Relaxed structures from a DFT study of these cases:
- Si vacancy in Mo5Si3 (I4/mcm)
- interstitial Mo in Mo5Si3 (I4/mcm)
- Si on Mo's site in Mo5Si3 (I4/mcm)
- Mo on Si's site in Mo5Si3 (I4/mcm)
- Mo on Si's site paired with interstitial Si in Mo5Si3 (I4/mcm)
- Mo vacancy in Mo5Si3 (I4/mcm)

They can include metastable forms and reference structures, such as a clean host or a free molecule. Learned potentials proposed many of the starting structures, and made any amorphous part.

A periodic cell (Mo81Si47), relaxed in r2SCAN:
128
Lattice="9.6412 -9.6412 0 -9.6412 -9.6412 0 9.6412 0 -9.7875" pbc="T T T"
Mo 12.296 -15.2 -9.768
Si 11.248 -12.843 -9.772
Mo 13.725 -12.295 -9.767
Si 16.082 -11.247 -9.772
Si 3.203 -8.036 -9.772
Mo 5.56 -6.987 -9.767
Si 8.036 -6.44 -9.771
Mo 6.988 -4.082 -9.767
Si 4.821 -14.462 -8.58
Mo 9.642 -14.461 -8.566
Si 0.001 -9.641 -8.566
Mo 4.821 -9.641 -8.565
Si 9.642 -9.641 -8.565
Mo 14.463 -9.641 -8.565
Si 4.821 -4.821 -8.551
Mo 9.642 -4.821 -8.565
Si 6.441 -17.677 -7.359
Mo 6.988 -15.2 -7.364
Mo 2.655 -13.723 -7.363
Si 8.037 -12.843 -7.359
Mo 5.559 -12.296 -7.364
Si 3.202 -11.247 -7.359
Mo 13.724 -6.987 -7.364
Si 11.248 -6.44 -7.358
Mo 8.901 -17.126 -7.342
Mo 12.304 -13.715 -7.332
Mo 0.742 -11.798 -7.342
Mo 10.388 -11.797 -7.343
Si 12.853 -11.25 -7.338
Mo 7.486 -10.383 -7.342
Mo 2.156 -8.895 -7.343
Mo 11.799 -8.9 -7.342
Si 6.431 -8.033 -7.338
Mo 8.896 -7.485 -7.343
Mo 4.075 -6.98 -7.332
Si 1.609 -6.43 -7.338
Mo 6.98 -5.567 -7.332
Si 8.033 -3.211 -7.338
Mo 5.568 -2.662 -7.332
Mo 7.486 -0.746 -7.343
Si 4.822 -14.463 -6.163
Mo 9.645 -14.462 -6.122
Si 0.001 -9.641 -6.122
Mo 4.821 -9.638 -6.122
Si 9.642 -9.641 -6.122
Mo 14.462 -9.644 -6.122
Si 4.821 -4.821 -6.114
Mo 9.639 -4.821 -6.122
Mo 5.557 -16.661 -4.931
Mo 2.623 -15.197 -4.929
Mo 7.019 -13.727 -4.931
Si 1.615 -12.846 -4.895
Mo 4.087 -12.264 -4.929
Mo -0.736 -11.8 -4.896
Mo 8.91 -11.788 -4.9
Si -3.206 -11.253 -4.894
Si 6.436 -11.255 -4.895
Mo 2.148 -10.373 -4.899
Mo 11.801 -10.378 -4.896
Mo -2.146 -8.909 -4.9
Mo 7.484 -8.905 -4.896
Si 3.207 -8.029 -4.894
Si 12.847 -8.027 -4.895
Mo 0.737 -7.483 -4.896
Mo 10.374 -7.494 -4.899
Mo 5.561 -6.978 -4.897
Si -1.613 -6.436 -4.895
Si 8.03 -6.434 -4.894
Mo 2.664 -5.561 -4.897
Mo 6.979 -4.08 -4.897
Si 1.613 -3.207 -4.894
Mo 4.081 -2.663 -4.897
Mo -0.007 -14.462 -3.672
Mo 4.823 -14.461 -3.672
Mo -4.82 -9.65 -3.671
Si 0.001 -9.641 -3.672
Mo 4.821 -9.633 -3.671
Si 9.642 -9.641 -3.672
Mo 0.009 -4.821 -3.672
Si 4.821 -4.821 -3.672
Mo 2.148 -18.551 -2.444
Mo 4.086 -16.659 -2.414
Si 1.615 -16.078 -2.448
Mo 2.624 -13.726 -2.414
Si -1.611 -12.848 -2.449
Si 8.028 -12.847 -2.448
Mo -4.08 -12.305 -2.446
Mo 5.557 -12.263 -2.412
Mo 0.733 -11.788 -2.444
Si 3.206 -11.255 -2.448
Mo -2.158 -10.378 -2.447
Mo 7.495 -10.373 -2.443
Mo 2.159 -8.905 -2.447
Si -3.205 -8.028 -2.448
Si 6.435 -8.029 -2.449
Mo -0.731 -7.494 -2.443
Mo 8.905 -7.483 -2.447
Mo 4.081 -6.978 -2.446
Si 1.612 -6.434 -2.449
Mo -2.622 -5.556 -2.413
Mo 6.979 -5.561 -2.446
Mo 2.664 -4.081 -2.446
Mo 0.737 -2.158 -2.447
Si 3.207 -1.612 -2.449
Mo -0.002 -14.462 -1.222
Si 4.822 -14.462 -1.18
Mo -4.82 -9.644 -1.221
Si 0.001 -9.641 -1.222
Mo 4.821 -9.638 -1.221
Si 9.642 -9.641 -1.222
Mo 0.004 -4.821 -1.221
Si 4.821 -4.821 -1.23
Mo 0.742 -17.126 -0.001
Si -1.608 -16.072 -0.006
Mo -2.661 -13.715 -0.011
Mo -5.566 -12.303 -0.011
Mo -0.745 -11.797 0
Si -3.21 -11.25 -0.005
Mo -7.485 -10.387 0
Mo 2.157 -10.383 -0.001
Mo -2.156 -8.9 -0.001
Mo 7.486 -8.895 0
Si 3.211 -8.033 -0.005
Mo 0.747 -7.485 0
Mo 5.568 -6.98 -0.011
Mo 2.662 -5.567 -0.011
Si 1.609 -3.211 -0.005
Mo -0.741 -2.157 -0.001

A periodic cell (Mo79Si49), relaxed in r2SCAN:
128
Lattice="9.6412 -9.6412 0 -9.6412 -9.6412 0 9.6412 0 -9.7875" pbc="T T T"
Si 8.038 -16.066 -9.752
Mo 6.987 -13.719 -9.783
Si 11.246 -12.859 -9.752
Mo 13.719 -12.305 -9.784
Mo 8.899 -11.808 -9.783
Si 6.432 -11.253 -9.782
Mo 11.802 -10.386 -9.784
Mo 17.125 -8.899 -9.784
Si 3.211 -8.031 -9.78
Mo 15.206 -6.981 -9.784
Si 4.822 -14.462 -8.565
Si 0.001 -9.646 -8.567
Mo 4.822 -9.643 -8.563
Si 9.642 -9.643 -8.565
Mo 14.463 -9.643 -8.563
Si 4.825 -4.821 -8.567
Mo 9.644 -4.823 -8.584
Mo 9.638 -14.459 -8.466
Si 1.652 -6.473 -7.399
Si 6.44 -17.668 -7.325
Mo 8.929 -17.129 -7.32
Mo 6.968 -15.182 -7.318
Mo 2.658 -13.725 -7.348
Mo 12.308 -13.75 -7.32
Mo 5.576 -12.309 -7.343
Mo 0.743 -11.809 -7.348
Mo 10.361 -11.789 -7.318
Si 3.215 -11.26 -7.343
Si 12.848 -11.261 -7.326
Mo 7.488 -10.397 -7.343
Mo 2.155 -8.922 -7.345
Mo 11.798 -8.9 -7.341
Si 6.44 -8.036 -7.343
Mo 8.904 -7.479 -7.348
Mo 4.101 -6.975 -7.345
Mo 13.721 -6.977 -7.341
Si 11.251 -6.431 -7.348
Mo 6.989 -5.564 -7.348
Si 8.034 -3.214 -7.347
Mo 5.564 -2.667 -7.341
Mo 7.488 -0.743 -7.341
Si 8.063 -12.884 -7.236
Si 9.819 -14.637 -6.115
Si 4.801 -14.462 -6.117
Si 0 -9.663 -6.117
Mo 4.82 -9.64 -6.116
Si 9.642 -9.622 -6.117
Mo 14.463 -9.643 -6.119
Si 4.842 -4.821 -6.117
Mo 9.642 -4.822 -6.117
Si 3.21 -17.672 -4.891
Mo 5.561 -16.616 -4.891
Si 8.028 -16.06 -4.937
Mo 2.656 -15.203 -4.887
Mo 6.962 -13.735 -4.905
Si 1.609 -12.854 -4.887
Si 11.24 -12.848 -4.936
Mo 4.079 -12.307 -4.895
Mo -0.74 -11.807 -4.887
Mo 8.915 -11.782 -4.904
Si 6.431 -11.252 -4.905
Mo 2.155 -10.386 -4.89
Mo 11.795 -10.381 -4.891
Mo -2.152 -8.898 -4.891
Mo 7.487 -8.9 -4.895
Si 3.202 -8.022 -4.914
Mo 0.715 -7.493 -4.92
Mo 10.383 -7.476 -4.887
Mo 5.565 -6.976 -4.89
Si 8.033 -6.43 -4.887
Mo 2.672 -5.536 -4.92
Mo 6.986 -4.081 -4.887
Mo 4.077 -2.668 -4.891
Si 6.433 -1.612 -4.892
Mo -0.007 -4.814 -3.767
Mo 0 -14.462 -3.651
Si 4.817 -14.464 -3.668
Mo -4.819 -9.643 -3.672
Si 0.001 -9.643 -3.669
Mo 4.817 -9.638 -3.67
Si 9.643 -9.638 -3.667
Si 4.822 -4.821 -3.669
Si 8.034 -12.855 -2.479
Si -3.208 -8.032 -2.454
Si 1.601 -6.422 -2.488
Si 3.212 -1.613 -2.454
Mo 2.158 -18.537 -2.443
Mo 4.075 -16.62 -2.443
Si 1.608 -16.069 -2.441
Mo 2.659 -13.716 -2.44
Si -1.605 -12.857 -2.437
Mo -4.072 -12.307 -2.442
Mo 5.561 -12.302 -2.448
Mo 0.745 -11.803 -2.437
Si 3.21 -11.25 -2.443
Mo -2.155 -10.39 -2.442
Mo 7.481 -10.382 -2.448
Mo 2.159 -8.897 -2.449
Si 6.43 -8.031 -2.443
Mo -0.74 -7.48 -2.447
Mo 8.895 -7.48 -2.44
Mo 4.077 -6.98 -2.449
Mo -2.658 -5.564 -2.447
Mo 6.982 -5.566 -2.437
Mo 2.659 -4.081 -2.448
Mo 0.744 -2.163 -2.447
Mo -0.001 -4.82 -1.253
Mo 0.001 -14.463 -1.194
Si 4.825 -14.459 -1.225
Mo -4.819 -9.642 -1.224
Si 0.003 -9.644 -1.222
Mo 4.821 -9.641 -1.223
Si 9.639 -9.646 -1.225
Si 4.823 -4.824 -1.222
Mo 0.741 -17.127 -0.01
Mo 2.665 -15.202 -0.01
Mo -5.566 -12.307 -0.004
Si 6.431 -11.252 -0.003
Mo -7.483 -10.392 -0.009
Mo -2.154 -8.896 -0.004
Si 3.212 -8.032 -0.002
Mo 0.747 -7.482 -0.009
Mo -4.07 -6.979 -0.009
Si -1.604 -6.429 -0.008
Mo 2.661 -5.568 -0.01
Mo -2.657 -4.076 -0.008
Si 1.608 -3.217 -0.008
Mo -0.744 -2.163 -0.008

A periodic cell (Mo79Si49), relaxed in r2SCAN:
128
Lattice="9.6412 -9.6412 0 -9.6412 -9.6412 0 9.6412 0 -9.7875" pbc="T T T"
Mo 10.385 -17.13 -9.774
Si 8.031 -16.08 -9.772
Mo 12.301 -15.214 -9.781
Mo 6.977 -13.727 -9.786
Mo 13.724 -12.308 -9.783
Mo 8.896 -11.807 -9.783
Si 16.072 -11.254 -9.781
Mo 11.79 -10.378 -9.772
Mo 7.482 -8.904 -9.786
Si 3.201 -8.039 -9.755
Mo 15.199 -6.98 -9.781
Si 11.257 -3.211 -9.786
Si 4.812 -14.461 -8.562
Mo 9.649 -14.47 -8.56
Si 0.003 -9.641 -8.555
Mo 4.829 -9.636 -8.573
Si 9.638 -9.64 -8.568
Mo 14.457 -9.634 -8.562
Si 4.819 -4.823 -8.565
Mo 9.638 -4.825 -8.569
Mo 0.706 -11.806 -7.361
Si 3.227 -11.278 -7.418
Si 6.43 -17.667 -7.332
Mo 8.906 -17.14 -7.325
Mo 6.975 -15.207 -7.338
Mo 2.652 -13.701 -7.327
Mo 12.301 -13.719 -7.345
Si 8.038 -12.858 -7.34
Mo 5.586 -12.302 -7.347
Mo 10.385 -11.798 -7.342
Si 12.85 -11.252 -7.341
Mo 7.488 -10.383 -7.343
Mo 11.798 -8.898 -7.343
Si 6.435 -8.032 -7.34
Mo 8.906 -7.481 -7.344
Mo 4.09 -6.976 -7.339
Mo 13.718 -6.973 -7.341
Si 1.628 -6.461 -7.325
Si 11.254 -6.426 -7.345
Mo 6.979 -5.57 -7.35
Si 8.013 -3.219 -7.339
Mo 5.561 -2.658 -7.332
Mo 7.474 -0.735 -7.346
Mo 2.157 -8.989 -7.231
Mo 9.646 -14.467 -6.118
Si 4.808 -14.441 -6.115
Si 0.017 -9.684 -6.105
Mo 4.831 -9.646 -6.124
Si 9.644 -9.641 -6.119
Mo 14.454 -9.636 -6.118
Si 4.823 -4.816 -6.119
Mo 9.643 -4.812 -6.119
Si 3.212 -17.655 -4.894
Mo 5.563 -16.614 -4.894
Mo 2.647 -15.19 -4.894
Mo 6.971 -13.722 -4.894
Si 1.606 -12.779 -4.894
Si 11.245 -12.836 -4.894
Mo 4.047 -12.268 -4.895
Mo -0.742 -11.803 -4.894
Mo 8.906 -11.799 -4.894
Si 6.434 -11.259 -4.894
Si -3.211 -11.245 -4.894
Mo 11.801 -10.37 -4.894
Si 2.546 -10.242 -4.894
Mo -2.156 -8.891 -4.894
Mo 7.494 -8.901 -4.894
Si 3.244 -7.937 -4.894
Mo 0.76 -7.489 -4.894
Mo 10.384 -7.486 -4.894
Mo 5.582 -6.97 -4.894
Si -1.608 -6.434 -4.894
Si 8.044 -6.428 -4.894
Mo 2.663 -5.513 -4.894
Mo 6.967 -4.088 -4.894
Mo 4.077 -2.653 -4.894
Mo 0.002 -14.453 -3.669
Si 4.808 -14.441 -3.673
Si 0.017 -9.685 -3.683
Mo -4.828 -9.636 -3.67
Mo 4.831 -9.646 -3.664
Si 9.644 -9.641 -3.669
Mo 0.005 -4.826 -3.67
Si 4.823 -4.816 -3.668
Mo 2.157 -8.989 -2.557
Mo 2.652 -13.701 -2.461
Mo -4.08 -12.3 -2.455
Si -3.211 -8.026 -2.456
Mo -0.735 -7.499 -2.462
Si 1.628 -6.461 -2.463
Mo 2.157 -18.54 -2.445
Mo 4.076 -16.615 -2.447
Si 1.613 -16.068 -2.443
Si -1.628 -12.86 -2.449
Si 8.038 -12.858 -2.448
Mo 5.586 -12.302 -2.441
Mo 0.706 -11.807 -2.427
Si 3.227 -11.278 -2.369
Mo -2.167 -10.376 -2.441
Mo 7.488 -10.383 -2.445
Si 6.435 -8.032 -2.448
Mo 8.906 -7.481 -2.445
Mo 4.091 -6.976 -2.449
Mo -2.666 -5.566 -2.45
Mo 6.979 -5.57 -2.438
Mo 2.66 -4.078 -2.443
Mo 0.743 -2.157 -2.446
Si 3.209 -1.611 -2.446
Mo -0.003 -14.466 -1.219
Si 4.812 -14.461 -1.226
Mo -4.826 -9.634 -1.226
Si 0.003 -9.641 -1.233
Mo 4.829 -9.636 -1.215
Si 9.638 -9.64 -1.22
Mo 0.008 -4.829 -1.228
Si 4.819 -4.823 -1.223
Si 1.615 -12.852 -0.002
Mo -5.559 -12.308 -0.005
Si -3.21 -11.255 -0.007
Mo -7.492 -10.379 -0.016
Mo 7.482 -8.904 -0.002
Si 3.201 -8.039 -0.033
Mo 0.744 -7.488 -0.015
Mo -4.083 -6.98 -0.007
Si -1.61 -6.439 -0.016
Mo 2.659 -5.573 -0.007
Mo -2.664 -4.085 -0.002
Mo -0.745 -2.166 -0.005

A periodic cell (Mo81Si48), relaxed in r2SCAN:
129
Lattice="9.6412 -9.6412 0 -9.6412 -9.6412 0 9.6412 0 -9.7875" pbc="T T T"
Mo 10.384 -17.113 -9.776
Si 8.039 -16.074 -9.78
Mo 12.292 -15.205 -9.776
Si 11.254 -12.86 -9.78
Mo 2.173 -10.378 -9.761
Si 3.219 -8.039 -9.759
Si 12.855 -8.035 -9.786
Mo 10.394 -7.463 -9.78
Mo 5.557 -6.994 -9.761
Si 8.032 -6.435 -9.762
Mo 12.284 -5.573 -9.78
Mo 6.976 -4.075 -9.755
Si 11.256 -3.212 -9.762
Mo 8.895 -2.155 -9.755
Mo 13.696 -12.293 -9.747
Mo 17.114 -8.876 -9.747
Si 4.812 -14.48 -8.585
Mo 9.62 -14.441 -8.556
Mo 4.857 -9.678 -8.559
Si 0.002 -9.633 -8.55
Si 9.659 -9.633 -8.585
Mo 14.465 -9.645 -8.552
Si 4.812 -4.823 -8.55
Mo 9.641 -4.82 -8.559
Si 7.864 -12.684 -8.389
Mo 7.009 -15.08 -7.352
Mo 10.258 -11.83 -7.353
Si 6.441 -17.621 -7.334
Mo 8.909 -17.11 -7.334
Mo 2.661 -13.722 -7.343
Mo 12.289 -13.729 -7.334
Mo 5.538 -12.352 -7.343
Mo 0.75 -11.798 -7.338
Si 3.216 -11.253 -7.335
Si 12.8 -11.262 -7.334
Mo 7.531 -10.357 -7.343
Mo 2.166 -8.894 -7.341
Mo 11.8 -8.906 -7.337
Si 6.432 -8.037 -7.334
Mo 8.901 -7.481 -7.343
Mo 4.072 -6.986 -7.341
Mo 13.727 -6.98 -7.338
Si 1.598 -6.419 -7.347
Si 11.256 -6.436 -7.334
Mo 6.977 -5.57 -7.338
Si 8.025 -3.205 -7.342
Mo 5.552 -2.654 -7.342
Mo 7.474 -0.732 -7.342
Si 7.89 -12.709 -6.295
Si 4.811 -14.494 -6.108
Mo 9.639 -14.46 -6.104
Mo 4.854 -9.675 -6.103
Si -0.001 -9.634 -6.125
Si 9.673 -9.632 -6.108
Mo 14.463 -9.642 -6.125
Si 4.813 -4.819 -6.125
Mo 9.639 -4.818 -6.126
Mo 5.575 -16.639 -4.879
Mo 2.651 -15.214 -4.899
Si 1.609 -12.855 -4.92
Mo 4.055 -12.336 -4.882
Mo -0.742 -11.799 -4.92
Mo 2.164 -10.371 -4.911
Mo 11.817 -10.395 -4.879
Mo -2.17 -8.911 -4.904
Mo 7.516 -8.876 -4.882
Si 3.218 -8.038 -4.925
Si 12.855 -8.034 -4.895
Mo 0.748 -7.479 -4.896
Mo 10.393 -7.472 -4.899
Mo 5.55 -6.985 -4.911
Si -1.585 -6.475 -4.891
Si 8.035 -6.43 -4.92
Mo 2.658 -5.569 -4.896
Mo 6.978 -4.079 -4.92
Si 1.654 -3.235 -4.892
Mo 4.09 -2.651 -4.904
Si 6.433 -1.612 -4.907
Mo 6.532 -11.353 -4.731
Mo 6.864 -13.953 -4.638
Mo 9.132 -11.684 -4.637
Mo -0.008 -14.454 -3.682
Mo -4.818 -9.644 -3.672
Si 0.001 -9.627 -3.7
Mo 4.811 -9.632 -3.668
Si 4.806 -4.821 -3.7
Si 4.725 -14.511 -3.609
Si 9.69 -9.546 -3.609
Mo -0.001 -4.82 -3.633
Mo 0.792 -11.795 -2.552
Mo 6.974 -5.613 -2.552
Si -1.618 -12.844 -2.496
Mo -4.09 -12.309 -2.486
Mo -2.153 -10.372 -2.486
Mo 2.164 -8.896 -2.464
Mo 4.075 -6.985 -2.464
Mo 2.178 -18.541 -2.421
Mo 4.079 -16.64 -2.421
Si 1.61 -16.072 -2.447
Mo 2.636 -13.705 -2.44
Si 7.983 -12.804 -2.448
Mo 5.483 -12.337 -2.388
Si 3.217 -11.239 -2.445
Mo 7.517 -10.304 -2.388
Si -3.214 -8.049 -2.437
Si 6.418 -8.038 -2.445
Mo -0.754 -7.465 -2.449
Mo 8.884 -7.457 -2.44
Si 1.606 -6.427 -2.437
Mo 2.644 -4.066 -2.449
Si 3.228 -1.607 -2.437
Mo -2.67 -5.61 -2.323
Mo 0.789 -2.15 -2.323
Si 0.038 -9.554 -1.276
Si 4.733 -4.859 -1.276
Mo -0.002 -14.46 -1.247
Si 4.795 -14.477 -1.181
Mo -4.816 -9.646 -1.217
Mo 4.825 -9.646 -1.214
Si 9.657 -9.616 -1.181
Mo -0.024 -4.797 -1.212
Mo -2.779 -13.852 -0.282
Mo -0.609 -11.683 -0.283
Si -3.19 -11.272 -0.087
Mo -5.575 -12.314 -0.037
Si 6.432 -11.253 -0.012
Mo 2.161 -10.384 0
Mo -2.148 -8.887 -0.037
Mo 5.564 -6.983 0

A periodic cell (Mo81Si48), relaxed in r2SCAN:
129
Lattice="9.6412 -9.6412 0 -9.6412 -9.6412 0 9.6412 0 -9.7875" pbc="T T T"
Mo 12.29 -15.224 -9.776
Mo 13.724 -12.274 -9.76
Si 16.074 -11.198 -9.777
Si 3.221 -8.05 -9.754
Si 11.254 -3.204 -9.782
Mo 8.897 -2.153 -9.765
Mo 7.499 -8.94 -9.703
Mo 10.403 -7.481 -9.738
Mo 5.532 -6.962 -9.664
Si 8.039 -6.463 -9.651
Mo 6.968 -3.974 -9.57
Mo 9.657 -14.452 -8.61
Si 4.777 -14.436 -8.622
Si 0.026 -9.7 -8.597
Mo 14.453 -9.628 -8.57
Mo 4.816 -9.659 -8.537
Si 9.652 -9.649 -8.546
Si 4.794 -4.802 -8.506
Mo 9.64 -4.799 -8.546
Mo 9.012 -17.2 -7.555
Mo 6.924 -15.12 -7.551
Mo 13.663 -6.974 -7.479
Si 6.478 -17.654 -7.449
Mo 2.646 -13.719 -7.353
Si 8.054 -12.842 -7.384
Mo 5.576 -12.302 -7.354
Mo 10.398 -11.786 -7.36
Mo 11.791 -8.899 -7.351
Si 1.629 -6.423 -7.355
Mo 7.484 -0.737 -7.355
Mo 12.306 -13.707 -7.337
Mo 0.757 -11.796 -7.317
Si 3.214 -11.261 -7.323
Si 12.848 -11.244 -7.345
Mo 7.484 -10.402 -7.314
Mo 2.162 -8.907 -7.338
Si 6.431 -8.036 -7.305
Mo 8.892 -7.487 -7.306
Mo 4.067 -6.985 -7.302
Si 11.223 -6.431 -7.339
Mo 6.976 -5.56 -7.273
Si 8.045 -3.186 -7.268
Mo 5.559 -2.642 -7.3
Si 4.803 -14.421 -6.181
Mo 9.713 -14.404 -6.162
Si 0.005 -9.636 -6.128
Mo 4.824 -9.65 -6.102
Si 9.643 -9.647 -6.113
Mo 14.451 -9.637 -6.133
Si 4.812 -4.808 -6.092
Mo 9.643 -4.812 -6.103
Si 8.097 -16.132 -5.68
Mo 5.383 -16.684 -5.271
Mo 2.638 -15.214 -4.93
Mo 7.056 -13.853 -4.945
Si 1.628 -12.842 -4.881
Mo 4.111 -12.303 -4.865
Mo -0.742 -11.783 -4.882
Mo 8.923 -11.791 -4.908
Si 6.452 -11.301 -4.88
Si -3.202 -11.216 -4.884
Mo 2.148 -10.38 -4.893
Mo 11.805 -10.39 -4.896
Mo -2.125 -8.854 -4.898
Mo 7.473 -8.907 -4.889
Si 12.806 -8.053 -4.854
Si 3.189 -8.032 -4.894
Mo 0.732 -7.472 -4.9
Mo 10.373 -7.487 -4.896
Mo 5.55 -6.976 -4.879
Si 8.023 -6.43 -4.884
Mo 2.659 -5.545 -4.898
Mo 6.972 -4.058 -4.877
Mo 4.077 -2.645 -4.884
Si 1.589 -3.228 -4.823
Mo 4.99 -14.617 -3.654
Mo 0.002 -14.462 -3.675
Mo -4.774 -9.586 -3.655
Si -0.01 -9.618 -3.665
Mo 4.819 -9.644 -3.67
Si 9.638 -9.642 -3.677
Si -2.498 -6.585 -3.737
Mo -0.137 -4.94 -3.705
Si 4.811 -4.814 -3.672
Mo 2.147 -18.571 -2.451
Si 1.645 -16.089 -2.47
Mo 2.652 -13.736 -2.48
Si -1.607 -12.841 -2.462
Si 8.059 -12.79 -2.491
Mo -4.094 -12.302 -2.453
Mo 0.744 -11.788 -2.452
Si 3.2 -11.261 -2.461
Mo 7.481 -10.369 -2.451
Si 6.425 -8.024 -2.459
Mo 8.902 -7.476 -2.463
Mo 4.055 -6.976 -2.462
Si 1.573 -6.433 -2.462
Mo 6.975 -5.557 -2.464
Mo 2.639 -4.097 -2.46
Mo 0.735 -2.175 -2.458
Si 3.211 -1.611 -2.49
Mo 4.141 -16.663 -2.408
Mo 5.567 -12.267 -2.391
Mo -2.157 -10.392 -2.438
Mo 2.147 -8.891 -2.449
Mo -0.728 -7.541 -2.337
Si -3.19 -8.083 -2.075
Mo -2.636 -5.292 -1.897
Si 4.803 -4.819 -1.251
Mo 0.004 -14.466 -1.244
Mo -4.859 -9.684 -1.197
Si 0.006 -9.66 -1.201
Si 9.642 -9.653 -1.241
Mo 4.809 -9.637 -1.234
Mo -0.002 -4.8 -1.2
Si 4.733 -14.428 -1.14
Mo 0.783 -17.134 -0.076
Mo -2.666 -13.685 -0.077
Mo 5.558 -6.977 -0.059
Si -1.61 -16.073 -0.046
Si 1.62 -12.846 -0.021
Mo -5.567 -12.302 -0.018
Mo -0.745 -11.799 -0.013
Si -3.216 -11.247 -0.002
Mo -7.484 -10.393 -0.005
Mo 2.152 -10.384 -0.007
Mo 7.492 -8.892 -0.038
Si 3.201 -8.04 -0.039
Mo 2.643 -5.571 -0.019

A periodic cell (Mo81Si48), relaxed in r2SCAN:
129
Lattice="9.6412 -9.6412 0 -9.6412 -9.6412 0 9.6412 0 -9.7875" pbc="T T T"
Mo 12.288 -15.204 -9.776
Mo 11.792 -10.382 -9.777
Mo 17.126 -8.903 -9.773
Si 12.849 -8.037 -9.784
Mo 10.398 -7.495 -9.769
Mo 5.576 -6.98 -9.775
Si 11.271 -3.217 -9.774
Si 16.12 -11.269 -9.679
Si 8.055 -6.439 -9.745
Mo 13.664 -12.307 -9.65
Mo 6.925 -4.162 -9.578
Mo 9.012 -2.081 -9.574
Si 4.795 -14.479 -8.623
Mo 9.641 -14.482 -8.583
Mo 14.453 -9.653 -8.558
Mo 4.816 -9.623 -8.592
Si 9.653 -9.632 -8.582
Si 0.026 -9.581 -8.531
Si 4.778 -4.845 -8.506
Mo 9.658 -4.829 -8.518
Mo 6.969 -15.307 -7.559
Si 8.04 -12.818 -7.477
Mo 5.533 -12.32 -7.465
Si 6.434 -17.724 -7.352
Mo 8.898 -17.128 -7.364
Mo 2.649 -13.698 -7.352
Mo 10.403 -11.8 -7.39
Si 3.221 -11.231 -7.375
Mo 7.5 -10.341 -7.426
Mo 13.724 -7.007 -7.368
Mo 12.285 -13.71 -7.321
Mo 0.784 -11.789 -7.265
Si 12.843 -11.241 -7.302
Mo 2.158 -8.888 -7.336
Mo 11.794 -8.897 -7.334
Si 6.426 -8.034 -7.339
Mo 8.896 -7.482 -7.328
Mo 4.074 -6.979 -7.323
Si 1.613 -6.436 -7.346
Si 11.262 -6.435 -7.32
Mo 6.976 -5.596 -7.264
Si 8.032 -3.209 -7.295
Mo 5.559 -2.663 -7.282
Mo 7.493 -0.748 -7.303
Si 4.734 -14.495 -6.201
Mo 9.641 -14.481 -6.141
Si 0.002 -9.628 -6.1
Mo 4.783 -9.597 -6.144
Si 9.648 -9.621 -6.14
Mo 14.451 -9.644 -6.107
Si 4.804 -4.821 -6.09
Mo 9.646 -4.815 -6.097
Mo 7.006 -13.99 -5.443
Si 6.452 -11.198 -5.268
Mo 8.914 -11.741 -5.003
Si 3.201 -17.662 -4.88
Mo 5.568 -16.655 -4.949
Mo 2.652 -15.187 -4.861
Si 1.646 -12.833 -4.87
Si 11.216 -12.848 -4.879
Mo 4.142 -12.259 -4.933
Mo -0.739 -11.805 -4.877
Mo 2.147 -10.352 -4.89
Mo 11.789 -10.39 -4.892
Mo -2.159 -8.912 -4.89
Mo 7.485 -8.889 -4.903
Si 3.212 -8.03 -4.85
Mo 0.736 -7.465 -4.883
Mo 10.386 -7.493 -4.889
Mo 5.548 -6.979 -4.888
Si -1.581 -6.491 -4.85
Si 8.035 -6.441 -4.879
Mo 2.639 -5.543 -4.88
Mo 6.976 -4.083 -4.877
Mo 4.056 -2.664 -4.879
Si 6.426 -1.615 -4.882
Mo 0.003 -14.46 -3.666
Mo 4.99 -14.305 -3.687
Mo 4.868 -9.695 -3.686
Si 9.632 -9.663 -3.676
Mo -4.822 -9.637 -3.67
Si -0.003 -9.639 -3.664
Si 4.811 -4.826 -3.669
Si 7.141 -12.695 -3.605
Mo -0.136 -4.7 -3.635
Mo 4.111 -16.619 -2.477
Si 1.628 -16.08 -2.46
Si -1.618 -12.851 -2.457
Mo -4.091 -12.305 -2.462
Si 3.166 -11.228 -2.487
Mo -2.168 -10.374 -2.452
Si 6.44 -8.066 -2.456
Si -3.188 -7.98 -2.461
Mo 8.9 -7.498 -2.458
Mo 4.077 -6.995 -2.457
Si 1.589 -6.412 -2.518
Mo 6.972 -5.582 -2.464
Mo 2.149 -18.543 -2.448
Mo 2.639 -13.708 -2.411
Mo 0.733 -11.795 -2.445
Mo 7.517 -10.427 -2.442
Mo 2.164 -8.891 -2.445
Mo -0.718 -7.491 -2.433
Mo -2.585 -5.429 -2.397
Mo 2.66 -4.095 -2.443
Mo 0.732 -2.168 -2.441
Si 3.19 -1.608 -2.447
Mo 5.384 -12.238 -2.069
Si 8.098 -12.79 -1.662
Mo 0.002 -14.469 -1.238
Si 4.803 -14.502 -1.16
Mo -4.817 -9.631 -1.239
Si 0.003 -9.634 -1.228
Mo 4.81 -9.644 -1.208
Si 9.648 -9.645 -1.213
Mo 0.072 -4.877 -1.179
Si 4.812 -4.832 -1.249
Si -1.595 -16.095 -0.073
Mo -2.664 -13.722 -0.068
Mo 0.758 -17.126 -0.024
Si 1.582 -12.85 -0.002
Mo -5.573 -12.296 -0.039
Mo -0.749 -11.794 -0.035
Si -3.209 -11.245 -0.036
Mo -7.479 -10.374 -0.003
Mo -2.157 -8.879 -0.027
Si -6.427 -8.02 -0.018
Mo 5.56 -6.998 -0.041
Mo 2.666 -5.575 -0.004
